Relaxed structures: Pna21 CdP2(100) on F-43m BeSe(110)

2 cells of CdP2(100) on 3 of BeSe(110), with [001] along [001]; the film is strained by +1.2% and −0.3% in the plane and −0.4% along its normal. The learned potential PET-MAD placed the film on the substrate, for up to three pairs of terminations. DFT then relaxed up to 6 Å on each side of the interface, with the rest of the substrate held and the rest of the film rigid, and the same atoms of each slab alone.

The interface (30 Be, 16 Cd, 32 P and 30 Se atoms), relaxed in r2SCAN+rVV10:
108
Lattice="0 5.1555 0 -10.9365 0 0 0 0 50.4" pbc="T T F"
Se -10.934 1.208 7.203
Se -7.289 1.208 7.203
Se -3.643 1.208 7.203
Be -9.112 2.209 7.751
Be -5.466 2.209 7.751
Be -1.821 2.209 7.751
Be -10.934 0.011 9.081
Be -7.288 0.011 9.081
Be -3.643 0.011 9.081
Se -9.112 3.871 9.143
Se -5.467 3.871 9.143
Se -1.821 3.871 9.143
Se -7.29 1.28 10.95
Se -3.645 1.28 10.95
Se 0.001 1.28 10.95
Be -9.112 2.573 10.972
Be -5.467 2.573 10.972
Be -1.821 2.573 10.972
Be -7.291 0 12.772
Be -3.646 0 12.772
Be 0 0 12.772
Se -9.114 3.867 12.772
Se -5.468 3.867 12.772
Se -1.823 3.867 12.772
Se -7.291 1.289 14.594
Se -3.646 1.289 14.594
Se 0 1.289 14.594
Be -9.114 2.578 14.594
Be -5.468 2.578 14.594
Be -1.823 2.578 14.594
Be -7.291 0 16.417
Be -3.646 0 16.417
Be 0 0 16.417
Se -9.114 3.867 16.417
Se -5.468 3.867 16.417
Se -1.823 3.867 16.417
Se -7.291 1.289 18.24
Se -3.646 1.289 18.24
Se 0 1.289 18.24
Be -9.114 2.578 18.24
Be -5.468 2.578 18.24
Be -1.823 2.578 18.24
Se -5.488 3.877 20.033
Se -1.807 3.873 20.016
Be -3.654 5.125 20.001
Be -10.913 0.013 20.097
Be -7.309 0.024 20.095
Se -9.113 3.86 20.084
Se -3.662 1.308 21.781
Be -1.793 2.523 21.767
Be -5.497 2.594 21.845
Se -7.289 1.316 21.948
Se -10.931 1.283 21.975
Be -9.118 2.631 21.966
Be -3.701 4.822 23.134
Se -1.892 3.777 23.538
Se -5.422 3.747 23.703
Se -9.115 4.034 23.731
Be -7.103 5.151 23.772
Be -0.165 5.125 23.863
Cd -3.031 2.518 25.687
P -1.076 0.764 25.793
P -6.867 0.834 25.855
Cd -8.621 2.651 25.882
P -5.169 1.758 26.887
P -10.619 1.779 27.102
P -2.079 4.439 27.125
P -7.566 4.48 27.305
P -5.963 3.358 28.232
P -0.602 3.376 28.288
Cd -4.155 0.04 28.545
Cd -9.693 5.115 28.663
Cd -6.917 2.601 30.514
Cd -1.448 2.601 30.514
P -8.79 0.825 30.841
P -3.321 0.825 30.841
P -10.349 1.828 31.96
P -4.88 1.828 31.96
P -7.885 4.402 32.089
P -2.417 4.402 32.089
P -9.43 3.403 33.213
P -3.962 3.403 33.213
Cd -5.838 0.005 33.526
Cd -0.369 0.005 33.526
Cd -8.573 2.583 35.463
Cd -3.105 2.583 35.463
P -6.7 0.822 35.776
P -1.232 0.822 35.776
P -10.623 1.827 36.897
P -5.155 1.827 36.897
P -7.614 4.404 37.032
P -2.146 4.404 37.032
P -6.051 3.405 38.148
P -0.582 3.405 38.148
Cd -9.648 0.028 38.47
Cd -4.18 0.028 38.47
Cd -6.935 2.592 40.37
Cd -1.467 2.592 40.37
P -8.772 0.825 40.698
P -3.304 0.825 40.698
P -10.309 1.903 41.781
P -4.841 1.903 41.781
P -7.95 4.362 41.972
P -2.482 4.362 41.972
Cd -5.718 4.975 42.935
Cd -0.25 4.975 42.935
P -9.323 3.258 43.244
P -3.854 3.258 43.244

The strained slab of Pna21 CdP2(100) alone (16 Cd and 32 P atoms), relaxed in r2SCAN+rVV10:
48
Lattice="0 5.1555 0 -10.9365 0 0 0 0 30.72" pbc="T T F"
P -6.556 0.704 6.582
P -1.088 0.704 6.582
Cd -8.428 2.406 6.882
Cd -2.96 2.406 6.882
P -10.66 1.81 7.866
P -5.192 1.81 7.866
P -7.558 4.501 8.037
P -2.09 4.501 8.037
P -6.035 3.42 9.142
P -0.567 3.42 9.142
Cd -9.652 0.036 9.464
Cd -4.184 0.036 9.464
Cd -6.904 2.62 11.382
Cd -1.436 2.62 11.382
P -8.777 0.845 11.709
P -3.309 0.845 11.709
P -10.336 1.848 12.828
P -4.868 1.848 12.828
P -7.873 4.422 12.956
P -2.404 4.422 12.956
P -9.417 3.422 14.081
P -3.949 3.422 14.081
Cd -5.825 0.025 14.393
Cd -0.357 0.025 14.393
Cd -8.561 2.602 16.331
Cd -3.093 2.602 16.331
P -6.688 0.841 16.644
P -1.219 0.841 16.644
P -10.611 1.846 17.764
P -5.142 1.846 17.764
P -7.601 4.423 17.899
P -2.133 4.423 17.899
P -6.038 3.424 19.015
P -0.57 3.424 19.015
Cd -9.636 0.048 19.338
Cd -4.167 0.048 19.338
Cd -6.922 2.611 21.237
Cd -1.454 2.611 21.237
P -8.759 0.844 21.565
P -3.291 0.844 21.565
P -10.296 1.923 22.648
P -4.828 1.923 22.648
P -7.938 4.381 22.84
P -2.47 4.381 22.84
Cd -5.706 4.995 23.803
Cd -0.238 4.995 23.803
P -9.31 3.278 24.112
P -3.842 3.278 24.112
